Relaxed structures: amorphous Ta51Zn38La11 oxide

A learned potential made each cell by melting and quenching, and DFT then relaxed it at 0 K.

A cell of the glass, with its volume free (La4O64Ta18Zn13), relaxed in r2SCAN+rVV10:
99
Lattice="10.8345 0 0 0 10.8345 0 0 0 10.8345" pbc="T T T"
Zn 4.445 4.706 0.112
O 9.5 1.481 0.248
O 4.224 0.364 0.275
O 9.829 8.834 0.255
Ta 7.431 1.815 0.593
O 0.916 6.825 0.828
O 1.806 1.641 0.985
Ta 0.098 2.428 1.117
O 5.692 2.295 1.188
Ta 3.839 1.9 1.347
O 2.099 9.506 1.287
La 8.322 5.104 1.427
O 5.751 5.183 1.428
O 3.293 5.529 1.531
Ta 8.22 9.188 1.645
O 7.55 0.23 1.751
O 7.959 7.317 1.951
O 10.533 4.13 2.071
O 7.968 2.879 2.242
Ta 1.926 6.396 2.424
O 3.64 3.353 2.706
O 9.805 9.694 2.754
O 3.343 0.786 2.932
O 10.739 1.963 3.08
Ta 4.704 4.893 3.085
Ta 2.556 9.876 3.154
O 1.595 8.056 3.288
O 7.196 9.174 3.399
Zn 6.384 0.075 3.632
O 6.606 4.856 3.703
O 1.19 5.244 3.658
Zn 9.71 0.471 3.814
O 5.688 1.861 3.797
O 3.716 6.356 3.764
Zn 7.328 6.861 3.816
O 4.066 9.152 3.82
Zn 10.543 8.367 3.899
Ta 7.293 2.901 4.083
Ta 0.055 3.723 4.097
O 9.295 6.81 4.336
O 9.084 3.755 4.425
O 1.306 10.487 4.429
O 8.034 1.182 4.506
Zn 3.76 2.06 4.493
O 4.515 3.84 5.026
O 1.225 2.593 5.17
Zn 4.171 7.655 5.17
O 6.092 7.252 5.293
Zn 7.19 8.901 5.398
O 0.382 8.017 5.688
O 6.045 10.405 5.681
O 10.063 0.517 5.792
O 10.782 4.917 5.938
O 3.172 0.814 5.972
O 6.986 3.23 5.984
Ta 1.017 0.817 6.058
Ta 9.78 6.594 6.202
O 8.415 8.077 6.568
O 3.474 8.932 6.572
Ta 5.238 3.504 6.826
O 2.496 6.689 6.794
Ta 4.528 10.531 6.867
La 7.775 1.063 7.037
Zn 6.537 6.48 6.991
O 4.828 5.453 7.055
O 8.415 5.531 7.128
O 5.302 1.588 7.203
Ta 1.466 8.275 7.277
O 1.29 10.163 7.297
Zn 0.082 3.737 7.528
O 3.382 3.438 7.685
O 0.671 1.854 7.771
O 10.603 7.31 7.881
Ta 3.049 5.323 7.993
O 9.129 3.134 8.191
O 6.069 9.665 8.165
O 6.33 3.869 8.408
O 8.967 10.61 8.408
O 1.268 4.957 8.543
O 3.91 10.678 8.696
Ta 8.07 4.555 8.85
La 8.524 8.418 8.927
O 6.887 6.512 8.951
Zn 10.18 0.956 9.188
O 1.669 8.221 9.245
La 2.492 1.603 9.259
O 3.815 5.916 9.575
Zn 5.379 7.061 9.868
O 6.704 0.873 9.961
O 9.216 5.67 10.002
Ta 5.428 10.11 9.962
O 0.785 10.695 10.023
Zn 0.369 5.477 10.23
O 0.432 3.528 10.508
O 7.73 3.568 10.552
O 4.624 8.559 10.582
O 3.569 3.07 10.657
Ta 0.889 9.011 10.783
O 7.148 9.208 10.821

A cell of the glass, with its volume free (La4O65Ta18Zn14), relaxed in r2SCAN+rVV10:
101
Lattice="11.0888 0 0 0 11.0888 0 0 0 11.0888" pbc="T T T"
Zn 8.573 6.233 0.164
O 4.014 7.698 0.226
O 3.2 1.812 0.296
O 3.968 4.742 0.536
O 6.831 6.253 0.819
Ta 0.755 10.44 0.775
O 10.734 3.969 0.916
O 8.05 10.755 0.969
O 1.737 6.343 1.218
O 6.103 8.806 1.313
La 7.227 2.042 1.428
La 2.035 3.82 1.356
O 2.657 10.195 1.418
O 5.39 0.617 1.462
Ta 5.557 5.106 1.565
Zn 10.981 6.881 1.638
O 0.293 0.859 1.659
O 0.242 9.01 1.842
Ta 3.622 0.7 1.851
O 8.785 8.125 2.298
Ta 7.633 9.526 2.328
Zn 10.659 2.629 2.422
O 6.297 3.832 2.615
O 4.958 6.406 2.819
O 2.603 1.957 2.872
La 4.074 8.527 2.873
O 8.983 2.247 3.122
O 3.468 4.138 3.455
O 10.913 6.636 3.542
Zn 10.331 8.626 3.514
O 0.781 3.829 3.625
O 8.802 10.571 3.595
O 3.908 10.927 3.673
O 6.64 1.148 3.813
O 6.385 9.277 3.879
Zn 4.278 5.577 4.436
Ta 8.377 1.126 4.505
O 2.463 6.396 4.599
O 2.193 8.965 4.61
Ta 2.617 2.939 4.667
Zn 2.147 10.788 4.706
Ta 0.521 5.416 4.811
Zn 5.137 0.727 4.925
O 1.535 1.357 5.187
O 4.525 8.127 5.305
O 10.681 9.259 5.251
O 4.219 2.37 5.525
O 10.102 4.982 5.745
O 9.736 1.744 5.831
O 5.531 5.227 5.819
Ta 6.166 8.963 5.781
O 1.822 4.12 5.993
Ta 2.447 7.698 6.048
O 8.086 8.271 5.957
O 7.307 2.153 6.138
O 8.241 10.868 6.162
Zn 5.768 3.32 6.307
O 0.843 6.678 6.458
O 5.541 10.582 6.465
Ta 9.473 9.406 6.579
Zn 0.338 1.523 6.742
O 3.612 6.664 7.242
O 6.101 7.927 7.409
O 1.855 9.085 7.411
Ta 8.543 1.416 7.502
Ta 5.462 6.17 7.506
O 10.42 10.885 7.615
O 7.406 5.499 7.823
La 9.711 6 7.787
Zn 1.728 4.644 7.919
O 1.632 0.696 7.995
O 10.211 8.457 8.143
O 5.269 4.185 8.198
O 9.978 2.314 8.366
Zn 5.841 10.904 8.517
O 7.377 2.555 8.632
O 7.842 0.021 8.687
O 2.844 3.253 8.714
Ta 0.838 10.057 8.658
O 0.057 4.625 8.884
O 4.406 0.962 8.961
Ta 6.982 4.202 9.296
Ta 2.746 1.532 9.451
O 2.489 5.813 9.465
O 5.53 6.292 9.529
O 5.469 9.397 9.62
Zn 4.016 4.509 9.71
O 8.755 4.702 9.91
O 7.827 7.974 10.144
O 1.298 8.539 10.063
Zn 9.691 8.474 10.133
Ta 10.423 3.293 10.184
O 1.823 10.901 10.178
O 0.945 2.4 10.3
O 10.488 10.254 10.344
Zn 8.796 0.231 10.371
Ta 5.992 7.992 10.601
Ta 2.342 7.126 10.732
O 9.087 2.07 10.903
O 6.281 3.794 11.007
O 10.296 6.869 10.978

A cell of the glass, with its volume free (La4O64Ta18Zn13), relaxed in r2SCAN+rVV10:
99
Lattice="10.9706 0 0 0 10.9706 0 0 0 10.9706" pbc="T T T"
Zn 3.508 3.385 0.043
Ta 7.456 8.129 0.137
La 0.401 9.373 0.143
O 10.333 5.222 0.188
O 9.993 0.396 0.314
O 7.519 0.997 0.352
Ta 3.281 10.917 0.374
Zn 0.522 1.798 0.537
Ta 8.501 5.185 0.653
O 2.083 4.527 0.773
Ta 4.24 6.222 0.948
O 5.598 7.498 0.871
Ta 0.932 6.045 0.972
Ta 6.692 2.597 1.115
O 2.623 7.116 1.139
O 3.347 1.836 1.507
O 8.179 6.82 1.622
O 7.472 9.485 1.613
O 4.699 10.522 1.73
O 6.981 4.401 1.765
O 0.126 7.635 1.837
O 1.857 10.494 1.796
Zn 8.75 0.083 1.893
O 0.228 2.639 2.215
O 4.316 5.047 2.337
O 9.359 4.776 2.531
O 5.974 1.664 2.64
O 8.549 1.93 2.892
O 0.937 5.59 2.948
O 10.306 10.532 2.911
Ta 6.09 9.599 2.999
Ta 4.098 1.072 3.14
La 2.305 3.683 3.213
Ta 9.815 3.245 3.427
O 5.96 7.916 3.604
Ta 0.987 10.589 3.641
La 7.341 5.928 3.712
O 2.279 1.114 3.843
Ta 0.32 7.207 3.879
O 1.385 8.797 4.072
O 7.2 10.514 4.136
O 4.334 2.611 4.206
O 4.563 10.489 4.181
O 9.492 7.303 4.298
Zn 7.207 1.499 4.376
O 0.272 3.269 4.767
O 8.6 3.958 4.932
O 5.373 5.239 5.065
O 0.455 0.017 5.48
O 0.891 6.514 5.517
O 2.788 4.099 5.56
O 6.443 2.687 5.815
O 8.666 1.259 5.929
Ta 4.603 3.619 5.916
O 7.225 6.913 5.916
Zn 10.914 1.789 6.119
Zn 0.957 4.667 6.075
Zn 4.552 10.252 6.052
Zn 8.987 7.587 6.158
O 4.59 8.286 6.233
Ta 5.474 6.689 6.476
Ta 8.172 3.294 6.764
O 8.709 9.405 6.836
Ta 7.911 0.082 7.236
O 4.133 2.213 7.204
O 10.055 3.294 7.167
Zn 1.188 10.387 7.158
O 6.108 10.662 7.179
O 4.662 4.934 7.408
O 3.144 10.624 7.41
O 1.229 1.505 7.69
O 10.074 7.078 7.652
O 7.402 4.588 7.765
O 1.156 5.093 8.033
O 2.79 7.194 8.108
O 7.861 1.914 8.312
Ta 0.919 7.086 8.312
O 5.77 7.059 8.288
Ta 3.001 1.422 8.473
O 0.627 9.091 8.453
Zn 0.524 3.353 8.616
Zn 3.144 5.139 8.597
Zn 9.493 8.842 8.586
La 4.52 8.979 8.76
O 9.029 10.864 8.874
Zn 6.178 5.327 9.105
O 2.707 3.193 9.241
O 4.245 0.532 9.75
O 10.478 2.504 9.933
O 6.583 9.141 9.866
Ta 8.891 1.504 10.013
O 4.407 5.339 10.228
O 0.852 7.023 10.178
O 7.542 6.18 10.284
O 1.805 0.832 10.385
O 9.217 8.472 10.469
O 2.96 9.278 10.579
O 8.2 3.328 10.85
O 5.341 2.862 10.954

A cell of the glass, with its volume free (La4O65Ta18Zn14), relaxed in r2SCAN+rVV10:
101
Lattice="11.0558 0 0 0 11.0558 0 0 0 11.0558" pbc="T T T"
O 4.815 8.078 0.052
O 6.593 6.103 0.318
O 1.935 3.706 0.55
Ta 10.503 6.643 0.541
O 2.983 9.594 0.487
O 8.523 0.054 0.878
O 6.987 3.215 0.852
O 9.022 5.52 0.92
O 4.339 1.406 0.987
O 4.283 4.482 0.982
Ta 0.366 2.561 1.227
O 7.298 8.569 1.23
Zn 8.15 1.883 1.623
O 3.16 6.945 1.63
La 0.95 9.735 1.692
O 0.796 0.925 1.819
O 9.721 2.896 1.802
O 0.76 5.784 1.803
Ta 2.622 5.079 1.911
Ta 4.416 8.527 2.008
O 5.41 10.221 1.997
Zn 7.166 6.819 2.14
O 10.299 7.921 2.063
Ta 7.511 10.237 2.12
Zn 5.693 3.936 2.174
O 6.848 0.941 2.784
O 1.156 3.56 2.822
Ta 4.775 1.004 2.881
O 6.847 5.103 3.097
O 3.094 9.309 3.099
O 5.547 7.731 3.276
O 2.985 1.439 3.546
O 5.183 2.711 3.519
Zn 11.034 5.06 3.542
O 8.606 9.669 3.522
O 3.271 4.641 3.553
O 8.371 6.924 3.912
Ta 9.823 8.15 3.978
O 0.327 9.483 3.985
Ta 2.124 2.936 4.464
O 9.57 4.377 4.499
O 0.074 6.788 4.522
Ta 7.808 4.968 4.694
O 5.085 0.082 4.763
Zn 3.505 9.836 4.889
O 7.268 3.233 5.123
Zn 6.26 7.86 5.129
O 0.684 2.145 5.192
O 1.346 4.695 5.292
Zn 5.373 2.903 5.478
O 10.123 0.081 5.7
O 6.818 6.156 5.939
O 9.789 8.664 5.888
Ta 0.623 9.889 5.874
O 2.181 10.907 5.856
O 3.376 2.9 5.983
O 1.661 8.221 6.036
La 9.495 2.357 6.064
O 4.7 8.858 6.12
O 7.26 9.226 6.127
Ta 1.186 6.351 6.174
O 7.433 0.528 6.683
Ta 5.775 10.565 6.686
Ta 8.836 10.155 6.888
Zn 2.769 1.351 7.011
O 5.486 4.08 7.047
O 8.484 4.542 7.081
O 2.881 6.036 7.078
O 4.574 0.774 7.468
Zn 3.613 4.247 7.535
O 10.926 6.252 7.493
Zn 4.004 7.627 7.476
O 10.877 3.442 7.774
Ta 6.702 5.314 7.793
O 0.104 9.891 7.761
O 9.644 0.87 8.083
O 5.635 6.8 8.337
Ta 9.911 4.818 8.48
O 5.787 9.876 8.524
O 8.645 9.377 8.554
O 1.954 0.765 8.655
O 3.102 8.754 8.875
O 8.152 5.978 9.087
Ta 0.126 0.718 9.172
O 3.138 3.344 9.159
Zn 10.473 8.903 9.313
O 6.222 4.329 9.496
La 4.039 10.914 9.67
O 9.01 3.662 9.785
Zn 1.734 4.518 9.764
La 7.125 8.146 9.904
O 3.103 6.04 10.016
O 0.016 5.383 10.064
O 0.152 2.156 10.399
O 0.056 10.433 10.432
Zn 4.926 5.588 10.474
O 9.521 7.768 10.471
Ta 2.884 7.867 10.5
Ta 7.702 4.551 10.816
Zn 3.728 2.871 10.945
O 1.038 7.824 10.949

A cell of the glass, with its volume free (La4O64Ta18Zn13), relaxed in r2SCAN+rVV10:
99
Lattice="11.0051 0 0 0 11.0051 0 0 0 11.0051" pbc="T T T"
La 2.779 6.374 0.235
Zn 10.948 8.167 0.226
O 10.327 10.349 0.21
O 9.617 6.699 0.393
O 4.763 10.129 0.467
O 1.644 1.422 0.66
O 7.022 10.623 0.728
O 9.457 3.765 0.94
O 4.997 5.654 0.906
O 2.742 3.975 1.09
O 4.189 1.53 1.356
O 0.919 6.062 1.458
Ta 0.901 10.911 1.493
O 6.508 8.083 1.634
Ta 10.213 5.439 1.67
Ta 5.515 0.367 1.846
O 0.477 8.867 1.97
O 3.216 7.85 2.08
Zn 9.813 2.512 2.488
O 6.696 1.679 2.592
O 10.788 0.883 2.674
Zn 1.957 3.684 2.761
O 2.155 10.553 2.858
O 0.088 4.004 3.001
Zn 4.928 8.072 2.995
O 9.292 6.181 3.077
Zn 7.954 7.66 3.06
Ta 1.811 8.385 3.3
O 5.159 10.263 3.288
O 6.601 4.485 3.535
O 1.205 6.798 4.008
O 9.068 8.914 4.025
O 2.836 2.605 4.082
Ta 6.863 2.788 4.133
O 6.301 7.237 4.127
O 8.771 2.562 4.159
O 3.436 8.323 4.626
La 1.23 0.94 4.81
O 0.853 9.393 4.831
Zn 4.365 10.054 5.044
La 10.604 5.113 5.123
O 5.262 2.3 5.153
Ta 6.534 5.728 5.211
O 4.583 5.211 5.338
Zn 2.77 6.537 5.345
O 2.1 4.705 5.44
O 8.388 5.907 5.494
Ta 3.547 3.528 5.645
Ta 10.021 9.123 5.556
Zn 9.264 1.764 5.918
O 10.221 0.055 5.965
O 7.161 3.712 5.981
O 2.927 10.924 5.986
O 10.507 7.322 6.094
O 10.793 2.902 6.283
O 5.694 9.435 6.328
O 7.514 1.04 6.378
Zn 1.997 9.283 6.665
O 8.359 9.144 6.758
O 2.397 2.461 6.856
O 6.371 6.48 6.995
Zn 8.232 7.147 7.053
O 2.224 7.319 7.093
Ta 6.264 2.515 7.237
O 4.699 3.498 7.367
Ta 6.894 10.364 7.369
O 0.217 9.125 7.622
O 5.451 0.807 7.671
Zn 3.458 0.851 7.651
O 0.589 5.161 7.661
La 4.598 7.59 7.936
Ta 0.792 3.088 8.026
Ta 0.386 7.044 7.991
Zn 10.475 10.825 8.036
O 3.21 9.629 8.27
O 0.513 1.313 8.445
O 9.497 6.867 8.455
O 7.385 2.783 8.738
O 8.614 10.939 8.725
O 6.206 9.626 8.999
O 10.155 3.51 9.145
O 4.164 5.684 9.286
O 2.093 3.351 9.477
O 3.458 0.917 9.676
O 0.952 7.325 9.774
O 6.409 7.01 9.901
Zn 8.363 6.761 9.978
Ta 3.358 10.04 10.081
Ta 8.661 3.247 10.153
O 4.239 8.226 10.249
Ta 5.584 5.065 10.338
O 4.906 3.269 10.419
O 7.58 4.81 10.368
O 8.151 8.799 10.517
Ta 8.616 10.674 10.591
Ta 3.142 2.564 10.9
Ta 6.175 8.706 10.906
O 1.784 9.791 10.946
O 8.551 1.569 10.998

A cell of the glass, with its volume free (La4O65Ta18Zn14), relaxed in r2SCAN+rVV10:
101
Lattice="10.8505 0 0 0 10.8505 0 0 0 10.8505" pbc="T T T"
O 3.61 3.695 0.053
O 10.135 0.982 0.278
O 7.234 7.565 0.295
O 1.647 1.954 0.355
O 4.541 6.544 0.434
O 6.221 4.268 0.718
Ta 5.432 8.359 0.739
O 1.604 5.689 1.047
Zn 2.622 7.285 1.023
O 1.055 9.888 0.987
O 3.689 8.897 1.128
Ta 3.259 2.121 1.256
O 10.58 3.786 1.27
O 6.094 10.167 1.392
O 10.042 6.613 1.654
O 7.981 2.413 1.807
Zn 8.122 7.044 1.914
O 8.9 10.24 1.937
Ta 10.671 10.824 2.031
O 5.329 2.117 2.294
O 3.407 0.518 2.382
Ta 6.673 3.627 2.44
Zn 1.302 4.454 2.471
Zn 2.447 9.657 2.469
O 5.692 7.605 2.595
Zn 9.606 2.831 2.69
O 2.742 3.2 2.712
O 7.298 5.433 2.847
Ta 5.399 0.262 2.908
O 0.24 1.581 2.926
O 2.16 7.805 2.968
O 5.057 4.434 3.439
Zn 10.173 6.839 3.619
O 0.583 9.94 3.572
O 8.388 7.858 3.715
Zn 8.325 9.757 3.763
O 6.978 0.315 3.935
Ta 5.665 6.225 3.858
O 1.004 5.593 3.973
O 4.557 9.7 3.968
O 7.292 3.351 4.447
O 10.012 3.31 4.481
Zn 3.811 3.399 4.601
O 3.904 6.437 4.571
Ta 2.082 6.987 4.641
Zn 0.872 2.187 4.721
O 4.745 1.269 4.971
O 0.275 7.891 5.099
O 2.079 0.39 5.301
O 9.303 5.86 5.265
Zn 6.65 1.719 5.382
O 9.453 9.893 5.412
O 6.493 6.407 5.533
Ta 3.752 10.467 5.505
O 2.18 3.245 5.56
Ta 8.721 4.125 5.609
O 2.595 8.814 5.571
Ta 0.521 9.863 5.592
Zn 8.152 7.598 5.709
O 10.813 0.998 6.232
O 4.661 4.393 6.347
O 7.074 9.199 6.449
O 8.139 1.825 6.617
O 1.74 6.269 6.696
Zn 10.71 6.673 6.689
Zn 8.368 10.538 6.886
O 9.995 3.765 7.082
O 7.495 4.692 7.074
O 4.899 7.51 7.168
O 4.42 10.035 7.241
Ta 5.665 5.579 7.323
O 0.729 9.279 7.379
Ta 9.895 1.892 7.596
La 2.323 3.926 7.634
O 9.201 7.402 7.562
Ta 6.064 8.916 8.043
O 3.702 2.006 8.095
La 2.808 7.923 8.121
O 9.291 0.28 8.526
O 6.76 7.024 8.488
O 6.115 0.166 8.695
O 0.644 2.022 8.731
O 4 5.584 8.68
Ta 4.223 0.543 9.023
Zn 8.106 4.324 8.967
O 6.141 4.459 9.01
O 7.71 9.254 9.213
O 2.717 10.265 9.186
Ta 8.485 7.48 9.354
O 9.065 2.735 9.538
La 0.484 10.119 9.597
O 0.57 4.535 9.731
O 5.022 8.789 9.729
O 9.101 5.712 9.968
O 1.508 7.364 10.024
O 10.033 8.088 10.277
Ta 4.846 4.933 10.371
Ta 10.842 2.846 10.489
La 7.817 0.572 10.573
O 4.48 1.196 10.767
Ta 0.11 6.243 10.836
